Relaxed structures from a DFT study of these cases:
- bis(ethylbenzene)molybdenum adsorbed on a full inhibitor layer of bis(dimethylamino)dimethylsilane (bound by SiMe2(NMe2)2 → SiC4H12N* + C2H6N*; 1.1 per nm²) on bare TiN(100)
- the reaction Mo(PhEt)2 → C16H19Mo* + H* (by C-H scission, on the surface's metal atoms; Mo(PhEt)2 = bis(ethylbenzene)molybdenum) at a full inhibitor layer of bis(dimethylamino)dimethylsilane (bound by SiMe2(NMe2)2 → SiC4H12N* + C2H6N*; 1.1 per nm²) on bare TiN(100)
- the reaction [C2H6N]* + Mo(PhEt)2 → [C2H6N]Mo(PhEt)* + PhEt (Mo(PhEt)2 = bis(ethylbenzene)molybdenum) at a full inhibitor layer of bis(dimethylamino)dimethylsilane (bound by SiMe2(NMe2)2 → SiC4H12N* + C2H6N*; 1.1 per nm²) on bare TiN(100)
- the reaction Mo(PhEt)2 → Mo(PhEt)* + PhEt* (Mo(PhEt)2 = bis(ethylbenzene)molybdenum) at a full inhibitor layer of bis(dimethylamino)dimethylsilane (bound by SiMe2(NMe2)2 → SiC4H12N* + C2H6N*; 1.1 per nm²) on bare TiN(100)
- bis(ethylbenzene)molybdenum adsorbed on a full inhibitor layer of bis(dimethylamino)dimethylsilane (bound by SiMe2(NMe2)2 → SiC4H12N* + C2H6N*; 1.1 per nm²), less one molecule per cell, on bare TiN(100)
- the reaction Mo(PhEt)2 → Mo(PhEt)* + PhEt* (Mo(PhEt)2 = bis(ethylbenzene)molybdenum) at a full inhibitor layer of bis(dimethylamino)dimethylsilane (bound by SiMe2(NMe2)2 → SiC4H12N* + C2H6N*; 1.1 per nm²), less one molecule per cell, on bare TiN(100)
- the reaction Mo(PhEt)2 → C16H19Mo* + H* (by C-H scission, on the surface's metal atoms; Mo(PhEt)2 = bis(ethylbenzene)molybdenum) at a full inhibitor layer of bis(dimethylamino)dimethylsilane (bound by SiMe2(NMe2)2 → SiC4H12N* + C2H6N*; 1.1 per nm²), less one molecule per cell, on bare TiN(100)
- the reaction [C2H6N]* + Mo(PhEt)2 → [C2H6N]Mo(PhEt)* + PhEt (Mo(PhEt)2 = bis(ethylbenzene)molybdenum) at a full inhibitor layer of bis(dimethylamino)dimethylsilane (bound by SiMe2(NMe2)2 → SiC4H12N* + C2H6N*; 1.1 per nm²), less one molecule per cell, on bare TiN(100)

They can include metastable forms and reference structures, such as a clean host or a free molecule. Learned potentials proposed many of the starting structures, and made any amorphous part.

A slab (C28H56MoN84Si2Ti80), relaxed in r2SCAN+rVV10 with the first 80 atoms held:
251
Lattice="13.3585 0 0 0 13.3585 0 0 0 32.5" pbc="T T F"
N 0 0 6
N 6.679 0 6
Ti 4.676 0.668 6
Ti 11.355 0.668 6
N 2.672 1.336 6
N 9.351 1.336 6
Ti 0.668 2.004 6
Ti 7.347 2.004 6
N 5.343 2.672 6
N 12.023 2.672 6
Ti 3.34 3.34 6
Ti 10.019 3.34 6
N 1.336 4.008 6
N 8.015 4.008 6
Ti 6.011 4.676 6
Ti 12.691 4.676 6
N 4.008 5.343 6
N 10.687 5.343 6
Ti 2.004 6.011 6
Ti 8.683 6.011 6
N 0 6.679 6
N 6.679 6.679 6
Ti 4.676 7.347 6
Ti 11.355 7.347 6
N 2.672 8.015 6
N 9.351 8.015 6
Ti 0.668 8.683 6
Ti 7.347 8.683 6
N 5.343 9.351 6
N 12.023 9.351 6
Ti 3.34 10.019 6
Ti 10.019 10.019 6
N 1.336 10.687 6
N 8.015 10.687 6
Ti 6.011 11.355 6
Ti 12.691 11.355 6
N 4.008 12.023 6
N 10.687 12.023 6
Ti 2.004 12.691 6
Ti 8.683 12.691 6
Ti 0 0 8.112
Ti 6.679 0 8.112
N 4.676 0.668 8.112
N 11.355 0.668 8.112
Ti 2.672 1.336 8.112
Ti 9.351 1.336 8.112
N 0.668 2.004 8.112
N 7.347 2.004 8.112
Ti 5.343 2.672 8.112
Ti 12.023 2.672 8.112
N 3.34 3.34 8.112
N 10.019 3.34 8.112
Ti 1.336 4.008 8.112
Ti 8.015 4.008 8.112
N 6.011 4.676 8.112
N 12.691 4.676 8.112
Ti 4.008 5.343 8.112
Ti 10.687 5.343 8.112
N 2.004 6.011 8.112
N 8.683 6.011 8.112
Ti 0 6.679 8.112
Ti 6.679 6.679 8.112
N 4.676 7.347 8.112
N 11.355 7.347 8.112
Ti 2.672 8.015 8.112
Ti 9.351 8.015 8.112
N 0.668 8.683 8.112
N 7.347 8.683 8.112
Ti 5.343 9.351 8.112
Ti 12.023 9.351 8.112
N 3.34 10.019 8.112
N 10.019 10.019 8.112
Ti 1.336 10.687 8.112
Ti 8.015 10.687 8.112
N 6.011 11.355 8.112
N 12.691 11.355 8.112
Ti 4.008 12.023 8.112
Ti 10.687 12.023 8.112
N 2.004 12.691 8.112
N 8.683 12.691 8.112
Ti 4.693 0.663 10.245
Ti 11.391 0.658 10.208
N 2.676 1.332 10.238
N 9.361 1.339 10.236
Ti 0.659 1.976 10.216
Ti 7.328 1.993 10.227
N 5.341 2.669 10.23
N 12.023 2.673 10.237
Ti 3.346 3.326 10.221
Ti 10.023 3.357 10.229
N 1.33 4.002 10.24
N 8.013 4.009 10.231
Ti 6.004 4.668 10.222
Ti 12.669 4.695 10.241
N 4.005 5.35 10.237
N 10.686 5.346 10.241
Ti 1.999 6.016 10.225
Ti 8.711 6.018 10.23
N 6.68 6.679 10.238
N 13.357 6.679 10.235
Ti 11.354 7.332 10.207
Ti 4.679 7.373 10.2
N 2.67 8.018 10.232
N 9.343 8.019 10.237
Ti 0.655 8.675 10.223
Ti 7.314 8.697 10.224
N 12.024 9.356 10.238
Ti 3.379 10.012 10.223
Ti 10.027 10.007 10.22
N 1.344 10.682 10.234
N 8.019 10.687 10.233
Ti 6.009 11.35 10.225
Ti 12.701 11.384 10.204
N 4.003 12.025 10.238
N 10.683 12.025 10.236
Ti 1.979 12.703 10.216
Ti 8.664 12.7 10.223
N 6.68 13.354 10.234
N 0.002 0 10.254
N 5.345 9.354 10.256
Ti 2.577 1.363 12.225
Ti 9.367 1.365 12.219
Ti 12.049 2.656 12.226
Ti 5.362 2.771 12.238
Ti 1.342 4.012 12.22
Ti 8.01 4.01 12.215
Ti 3.979 5.35 12.224
Ti 0.099 6.656 12.241
Ti 6.664 6.658 12.222
Ti 2.682 8.036 12.221
Ti 9.269 8.056 12.223
Ti 12.045 9.434 12.217
Ti 1.326 10.684 12.213
Ti 8.02 10.685 12.22
Ti 3.98 11.932 12.223
Ti 10.666 12.033 12.221
N 11.35 0.668 12.35
Ti 10.633 5.234 12.319
N 4.666 7.327 12.328
N 12.682 11.339 12.348
N 6.015 11.365 12.334
N 2.016 12.682 12.345
Ti 6.81 13.338 12.298
N 0.664 2.011 12.376
N 7.347 2.013 12.362
N 3.331 3.336 12.38
N 10.017 3.321 12.406
N 6.005 4.69 12.398
N 12.695 4.679 12.385
N 2.012 6.017 12.405
N 8.675 6.022 12.368
N 0.665 8.69 12.384
N 7.349 8.68 12.392
N 3.333 10.019 12.36
N 10.022 10.02 12.384
N 8.711 12.692 12.389
Ti 5.365 9.334 12.533
Ti 13.357 13.324 12.525
N 4.665 0.663 12.629
N 11.36 7.377 12.704
Si 4.948 0.634 14.341
Si 11.351 7.111 14.408
N 5.248 9.261 14.526
N 13.35 13.202 14.52
N 6.627 0.075 14.622
H 5.445 3.125 14.631
H 3.15 9.224 14.618
N 10.654 5.478 14.679
H 0.467 6.492 14.724
H 1.092 11.425 14.714
H 7.483 2.003 14.825
H 6.1 11.392 14.831
H 12.431 1.684 14.868
H 12.491 4.461 14.852
H 8.648 6.138 14.855
H 7.307 9.228 14.893
H 3.789 11.806 14.858
H 3.797 2.698 15.048
H 9.275 8.426 14.982
H 8.597 0.647 15.075
C 4.824 2.337 15.081
H 8.897 4.409 15.124
H 7.822 11.759 15.055
H 2.743 13.203 15.134
C 7.574 1.006 15.249
H 11.053 3.484 15.187
C 13.066 7.141 15.182
H 0.105 8.16 15.168
C 4.025 9.008 15.239
H 12.759 11.285 15.235
C 0.272 11.971 15.203
C 6.8 12.116 15.244
C 3.772 12.841 15.227
C 12.486 0.682 15.305
H 1.752 3.528 15.257
C 11.508 4.472 15.316
C 9.323 5.407 15.294
C 10.306 8.352 15.342
H 10.738 9.354 15.259
H 11.447 0.299 15.366
C 6.368 8.972 15.385
H 3.956 7.963 15.592
H 6.418 7.904 15.67
H 3.686 5.791 15.757
H 6.176 5.809 15.945
H 5.133 2.305 16.13
H 3.934 9.643 16.14
H 12.989 6.82 16.227
H 0.59 12.142 16.245
H 12.851 0.793 16.339
H 7.418 1.059 16.335
H 0.355 3.184 16.281
C 1.439 3.287 16.28
H 6.319 9.536 16.333
H 6.667 12.172 16.333
H 4.028 12.789 16.291
H 11.618 4.655 16.395
H 9.376 5.568 16.38
H 10.255 8.088 16.404
H 1.864 2.312 16.532
C 4.176 5.196 16.526
C 5.589 5.21 16.634
H 1.529 5.343 16.931
C 1.892 4.366 17.264
H 2.32 8.081 17.312
C 3.386 4.419 17.411
C 6.231 4.439 17.632
H 7.312 4.46 17.725
H 4.739 8.759 17.88
H 1.446 4.178 18.246
H 0.819 9.812 18.299
C 4.042 3.647 18.409
C 2.137 8.084 18.391
C 5.456 3.658 18.524
H 1.325 7.375 18.574
H 2.509 10.21 18.626
Mo 4.706 5.802 18.651
C 4.655 8.078 18.717
C 1.716 9.487 18.831
H 3.448 3.057 19.099
C 3.372 7.605 19.104
H 6.795 8.01 19.067
H 5.94 3.078 19.302
C 5.824 7.653 19.393
H 1.508 9.516 19.903
C 3.287 6.699 20.192
H 2.318 6.311 20.486
C 5.726 6.743 20.471
C 4.454 6.263 20.869
H 6.619 6.4 20.979
H 4.374 5.553 21.684

A slab (C28H56MoN84Si2Ti80), relaxed in r2SCAN+rVV10 with the first 80 atoms held:
251
Lattice="13.3585 0 0 0 13.3585 0 0 0 32.5" pbc="T T F"
N 0 0 6
N 6.679 0 6
Ti 4.676 0.668 6
Ti 11.355 0.668 6
N 2.672 1.336 6
N 9.351 1.336 6
Ti 0.668 2.004 6
Ti 7.347 2.004 6
N 5.343 2.672 6
N 12.023 2.672 6
Ti 3.34 3.34 6
Ti 10.019 3.34 6
N 1.336 4.008 6
N 8.015 4.008 6
Ti 6.011 4.676 6
Ti 12.691 4.676 6
N 4.008 5.343 6
N 10.687 5.343 6
Ti 2.004 6.011 6
Ti 8.683 6.011 6
N 0 6.679 6
N 6.679 6.679 6
Ti 4.676 7.347 6
Ti 11.355 7.347 6
N 2.672 8.015 6
N 9.351 8.015 6
Ti 0.668 8.683 6
Ti 7.347 8.683 6
N 5.343 9.351 6
N 12.023 9.351 6
Ti 3.34 10.019 6
Ti 10.019 10.019 6
N 1.336 10.687 6
N 8.015 10.687 6
Ti 6.011 11.355 6
Ti 12.691 11.355 6
N 4.008 12.023 6
N 10.687 12.023 6
Ti 2.004 12.691 6
Ti 8.683 12.691 6
Ti 0 0 8.112
Ti 6.679 0 8.112
N 4.676 0.668 8.112
N 11.355 0.668 8.112
Ti 2.672 1.336 8.112
Ti 9.351 1.336 8.112
N 0.668 2.004 8.112
N 7.347 2.004 8.112
Ti 5.343 2.672 8.112
Ti 12.023 2.672 8.112
N 3.34 3.34 8.112
N 10.019 3.34 8.112
Ti 1.336 4.008 8.112
Ti 8.015 4.008 8.112
N 6.011 4.676 8.112
N 12.691 4.676 8.112
Ti 4.008 5.343 8.112
Ti 10.687 5.343 8.112
N 2.004 6.011 8.112
N 8.683 6.011 8.112
Ti 0 6.679 8.112
Ti 6.679 6.679 8.112
N 4.676 7.347 8.112
N 11.355 7.347 8.112
Ti 2.672 8.015 8.112
Ti 9.351 8.015 8.112
N 0.668 8.683 8.112
N 7.347 8.683 8.112
Ti 5.343 9.351 8.112
Ti 12.023 9.351 8.112
N 3.34 10.019 8.112
N 10.019 10.019 8.112
Ti 1.336 10.687 8.112
Ti 8.015 10.687 8.112
N 6.011 11.355 8.112
N 12.691 11.355 8.112
Ti 4.008 12.023 8.112
Ti 10.687 12.023 8.112
N 2.004 12.691 8.112
N 8.683 12.691 8.112
Ti 4.694 0.666 10.242
Ti 11.392 0.656 10.211
N 2.676 1.332 10.239
N 9.361 1.338 10.235
Ti 0.66 1.976 10.214
Ti 7.327 1.994 10.227
N 5.341 2.67 10.226
N 12.024 2.672 10.236
Ti 3.348 3.326 10.222
Ti 10.024 3.356 10.227
N 1.331 4.002 10.239
N 8.013 4.009 10.23
Ti 6.003 4.668 10.222
Ti 12.67 4.695 10.238
N 10.686 5.345 10.238
N 4.006 5.351 10.237
Ti 1.999 6.016 10.226
Ti 8.711 6.018 10.23
N -0.001 6.68 10.233
N 6.681 6.679 10.237
Ti 11.354 7.331 10.21
Ti 4.68 7.374 10.2
N 2.671 8.019 10.233
N 9.342 8.019 10.238
Ti 0.655 8.677 10.224
Ti 7.312 8.698 10.225
N 12.024 9.356 10.238
Ti 3.38 10.012 10.225
Ti 10.026 10.007 10.221
N 1.344 10.682 10.234
N 8.019 10.687 10.234
Ti 6.008 11.349 10.226
Ti 12.7 11.382 10.201
N 4.003 12.026 10.241
N 10.682 12.024 10.236
Ti 1.976 12.703 10.222
Ti 8.663 12.7 10.223
N 6.679 13.354 10.235
N 0.001 -0.001 10.257
N 5.344 9.355 10.258
Ti 2.575 1.364 12.225
Ti 9.367 1.364 12.217
Ti 12.051 2.657 12.224
Ti 5.365 2.777 12.238
Ti 1.343 4.014 12.218
Ti 8.013 4.011 12.212
Ti 3.977 5.351 12.226
Ti 0.099 6.656 12.239
Ti 6.665 6.657 12.221
Ti 2.683 8.036 12.221
Ti 9.269 8.055 12.223
Ti 12.044 9.432 12.216
Ti 1.326 10.684 12.216
Ti 8.018 10.686 12.221
Ti 3.982 11.934 12.222
Ti 10.663 12.03 12.221
Ti 10.637 5.231 12.314
N 4.667 7.327 12.326
N 12.679 11.334 12.335
N 6.014 11.367 12.333
Ti 6.809 13.339 12.299
N 11.353 0.667 12.355
N 0.664 2.011 12.374
N 7.349 2.014 12.359
N 3.331 3.338 12.378
N 10.018 3.32 12.404
N 6.007 4.693 12.392
N 12.697 4.678 12.38
N 2.012 6.018 12.404
N 8.676 6.021 12.369
N 0.665 8.69 12.382
N 7.348 8.68 12.397
N 3.337 10.02 12.367
N 10.02 10.018 12.385
N 2.013 12.688 12.357
N 8.71 12.692 12.392
Ti 13.35 13.322 12.531
N 4.664 0.668 12.632
Ti 5.368 9.329 12.561
N 11.356 7.372 12.701
Si 4.969 0.733 14.337
Si 11.365 7.088 14.402
H 5.551 3.25 14.532
N 13.304 13.1 14.53
N 6.624 0.105 14.623
N 5.288 9.278 14.551
H 1.339 11.53 14.62
N 10.681 5.449 14.672
H 0.482 6.465 14.658
H 3.207 9.531 14.689
H 7.564 1.992 14.809
H 6.028 11.439 14.826
H 11.871 1.217 14.94
H 12.534 4.45 14.851
H 8.674 6.101 14.866
H 7.346 9.118 14.887
C 4.942 2.472 15.016
H 9.304 8.405 15.014
H 3.713 12.019 14.986
H 8.62 0.589 15.06
H 3.923 2.857 15.06
H 11.104 3.445 15.126
H 8.928 4.368 15.102
C 13.091 7.107 15.144
H 0.134 8.123 15.148
H 13.043 11.072 15.111
H 7.747 11.752 15.095
C 0.436 11.89 15.131
H 2.73 0.106 15.171
C 7.615 0.995 15.238
H 1.465 3.119 15.162
C 12.208 0.248 15.313
C 11.541 4.436 15.294
C 9.353 5.363 15.29
H 4.933 6.566 15.314
C 4.07 9.315 15.324
H 10.775 9.322 15.287
C 6.735 12.145 15.257
H 11.324 12.931 15.291
C 3.742 13.068 15.299
C 10.338 8.322 15.363
C 6.405 9.009 15.426
H 2.551 5.888 15.501
H 6.378 7.995 15.862
H 3.882 8.375 15.866
H 5.321 2.432 16.041
C 4.645 5.833 16.061
H 4.11 10.105 16.1
H 0.182 2.505 16.205
C 1.221 2.836 16.192
C 3.287 5.444 16.166
H 13.035 6.758 16.181
H 0.72 12.039 16.187
H 7.47 1.06 16.325
H 6.424 9.699 16.288
H 6.577 12.214 16.342
H 12.483 0.362 16.376
H 1.846 1.976 16.447
H 11.625 4.587 16.38
H 9.41 5.502 16.378
H 10.297 8.046 16.422
H 3.983 13.071 16.368
H 0.796 4.83 16.902
C 5.612 5.277 16.93
H 6.647 5.595 16.864
H 2.053 9.1 17.025
C 2.879 4.474 17.121
C 1.456 3.997 17.158
H 0.803 8.14 17.796
C 5.22 4.316 17.897
C 3.861 3.907 17.975
C 1.655 8.794 17.996
H 4.373 9.202 18.062
H 1.2 3.689 18.177
Mo 3.957 6.145 18.243
H 0.41 10.562 18.223
H 5.953 3.891 18.573
H 3.56 3.173 18.716
C 4.063 8.393 18.712
C 2.696 8.02 18.756
C 1.188 10.028 18.772
H 2.018 10.717 18.938
H 6.073 8.006 19.437
C 5.03 7.717 19.497
H 1.274 6.637 19.631
C 2.314 6.945 19.601
H 0.788 9.746 19.748
C 3.272 6.273 20.401
C 4.632 6.662 20.353
H 5.369 6.132 20.945
H 2.967 5.448 21.034

A slab (C12H36N84Si2Ti80), relaxed in r2SCAN+rVV10 with the first 80 atoms held:
214
Lattice="13.3585 0 0 0 13.3585 0 0 0 25" pbc="T T F"
N 0 0 6
N 6.679 0 6
Ti 4.676 0.668 6
Ti 11.355 0.668 6
N 2.672 1.336 6
N 9.351 1.336 6
Ti 0.668 2.004 6
Ti 7.347 2.004 6
N 5.343 2.672 6
N 12.023 2.672 6
Ti 3.34 3.34 6
Ti 10.019 3.34 6
N 1.336 4.008 6
N 8.015 4.008 6
Ti 6.011 4.676 6
Ti 12.691 4.676 6
N 4.008 5.343 6
N 10.687 5.343 6
Ti 2.004 6.011 6
Ti 8.683 6.011 6
N 0 6.679 6
N 6.679 6.679 6
Ti 4.676 7.347 6
Ti 11.355 7.347 6
N 2.672 8.015 6
N 9.351 8.015 6
Ti 0.668 8.683 6
Ti 7.347 8.683 6
N 5.343 9.351 6
N 12.023 9.351 6
Ti 3.34 10.019 6
Ti 10.019 10.019 6
N 1.336 10.687 6
N 8.015 10.687 6
Ti 6.011 11.355 6
Ti 12.691 11.355 6
N 4.008 12.023 6
N 10.687 12.023 6
Ti 2.004 12.691 6
Ti 8.683 12.691 6
Ti 0 0 8.112
Ti 6.679 0 8.112
N 4.676 0.668 8.112
N 11.355 0.668 8.112
Ti 2.672 1.336 8.112
Ti 9.351 1.336 8.112
N 0.668 2.004 8.112
N 7.347 2.004 8.112
Ti 5.343 2.672 8.112
Ti 12.023 2.672 8.112
N 3.34 3.34 8.112
N 10.019 3.34 8.112
Ti 1.336 4.008 8.112
Ti 8.015 4.008 8.112
N 6.011 4.676 8.112
N 12.691 4.676 8.112
Ti 4.008 5.343 8.112
Ti 10.687 5.343 8.112
N 2.004 6.011 8.112
N 8.683 6.011 8.112
Ti 0 6.679 8.112
Ti 6.679 6.679 8.112
N 4.676 7.347 8.112
N 11.355 7.347 8.112
Ti 2.672 8.015 8.112
Ti 9.351 8.015 8.112
N 0.668 8.683 8.112
N 7.347 8.683 8.112
Ti 5.343 9.351 8.112
Ti 12.023 9.351 8.112
N 3.34 10.019 8.112
N 10.019 10.019 8.112
Ti 1.336 10.687 8.112
Ti 8.015 10.687 8.112
N 6.011 11.355 8.112
N 12.691 11.355 8.112
Ti 4.008 12.023 8.112
Ti 10.687 12.023 8.112
N 2.004 12.691 8.112
N 8.683 12.691 8.112
Ti 4.693 0.659 10.229
Ti 11.388 0.658 10.206
N 2.677 1.332 10.237
N 9.36 1.338 10.237
Ti 0.658 1.973 10.214
Ti 7.329 1.991 10.228
N 5.341 2.669 10.233
N 12.023 2.673 10.236
Ti 3.345 3.326 10.219
Ti 10.023 3.357 10.229
N 1.331 4.002 10.238
N 8.013 4.008 10.231
Ti 6.007 4.672 10.219
Ti 12.67 4.695 10.239
N 4.006 5.35 10.235
N 10.687 5.345 10.24
Ti 2 6.019 10.223
Ti 8.712 6.017 10.23
N -0.001 6.679 10.233
N 6.681 6.679 10.236
Ti 11.355 7.332 10.212
Ti 4.679 7.372 10.199
N 2.671 8.02 10.231
N 9.344 8.019 10.238
Ti 0.655 8.674 10.223
Ti 7.315 8.697 10.224
N 12.024 9.358 10.239
Ti 3.379 10.013 10.223
Ti 10.026 10.009 10.221
N 1.343 10.683 10.235
N 8.018 10.687 10.236
Ti 6.008 11.352 10.229
Ti 12.7 11.386 10.208
N 4.003 12.025 10.24
N 10.681 12.026 10.238
Ti 1.982 12.703 10.214
Ti 8.662 12.7 10.227
N 6.678 13.354 10.24
N 0.002 0 10.252
N 5.344 9.354 10.256
Ti 2.583 1.366 12.222
Ti 9.364 1.366 12.22
Ti 12.048 2.654 12.225
Ti 5.361 2.768 12.23
Ti 1.344 4.01 12.216
Ti 8.009 4.009 12.216
Ti 3.98 5.35 12.222
Ti 0.1 6.656 12.239
Ti 6.667 6.656 12.22
Ti 2.683 8.036 12.224
Ti 9.269 8.056 12.224
Ti 12.045 9.436 12.218
Ti 1.328 10.687 12.212
Ti 8.017 10.685 12.223
Ti 3.979 11.932 12.228
Ti 10.666 12.035 12.224
N 11.348 0.671 12.347
Ti 10.64 5.231 12.317
N 4.669 7.325 12.318
N 6.011 11.363 12.348
N 2.017 12.68 12.336
Ti 6.803 13.34 12.308
N 0.668 2.011 12.37
N 7.345 2.013 12.369
N 3.334 3.337 12.382
N 10.019 3.32 12.405
N 6.005 4.685 12.398
N 12.698 4.678 12.381
N 2.013 6.017 12.399
N 8.677 6.021 12.368
N 0.666 8.692 12.383
N 7.349 8.679 12.388
N 3.332 10.021 12.359
N 10.021 10.021 12.385
N 12.684 11.345 12.36
N 8.707 12.694 12.395
Ti 5.359 9.333 12.52
Ti 0.002 13.331 12.523
N 4.656 0.676 12.669
N 11.361 7.375 12.695
Si 4.901 0.558 14.382
Si 11.357 7.104 14.4
N 5.206 9.163 14.521
N 0.012 13.301 14.512
N 6.603 0.059 14.647
H 3.109 9.14 14.647
N 10.693 5.459 14.671
H 0.495 6.561 14.693
H 12.894 1.951 14.779
H 5.177 3.051 14.825
H 0.831 11.391 14.793
H 3.908 11.613 14.773
H 7.373 2.02 14.856
H 12.559 4.487 14.87
H 8.677 6.085 14.864
H 6.163 11.349 14.854
H 9.255 8.386 14.952
H 7.254 9.183 14.958
H 2.739 12.921 15.045
H 8.552 0.719 15.076
H 11.139 3.464 15.137
H 8.955 4.356 15.101
H 3.885 7.583 15.055
C 3.986 8.687 15.124
H 7.872 11.795 15.059
H 3.57 2.466 15.218
C 13.073 7.171 15.167
H 0.076 8.203 15.168
C 3.788 12.634 15.165
H 11.627 0.842 15.347
C 7.516 1.025 15.27
C 12.724 0.983 15.263
C 4.63 2.199 15.25
C 11.562 4.46 15.305
C 9.364 5.357 15.289
H 6.47 7.633 15.3
C 10.282 8.326 15.327
C 6.327 8.737 15.319
H 10.701 9.334 15.257
C 0.127 12.085 15.27
C 6.837 12.101 15.26
H 12.526 11.541 15.373
H 13.015 6.828 16.205
H 3.933 8.938 16.196
H 4.009 12.558 16.235
H 13.119 1.058 16.288
H 4.937 2.124 16.299
H 0.503 12.274 16.288
H 7.377 1.058 16.359
H 11.634 4.617 16.39
H 9.419 5.499 16.376
H 10.218 8.053 16.385
H 6.205 9.013 16.38
H 6.711 12.145 16.351
